Relaxed surfaces of ScAl2Se4 (R-3m)

Miller indices refer to the conventional cell with roughly a = 3.8 Å, c = 38.9 Å. A slab's termination, or an adsorbate's site, needn't be the most stable one. Unless it was free, the lattice is the bulk crystal's, which may come from another functional.

A (0001) slab (2 Al, 1 Sc and 4 Se atoms), relaxed in r2SCAN+rVV10:
7
Lattice="3.8275 0 0 -1.9138 3.3148 0 0 0 24.7991" pbc="T T F"
Se 0 0 7.451
Al 1.914 1.105 8.512
Se 1.914 1.105 10.85
Sc 0 0 12.4
Se 0 2.21 13.949
Al 0 2.21 16.287
Se 0 0 17.348
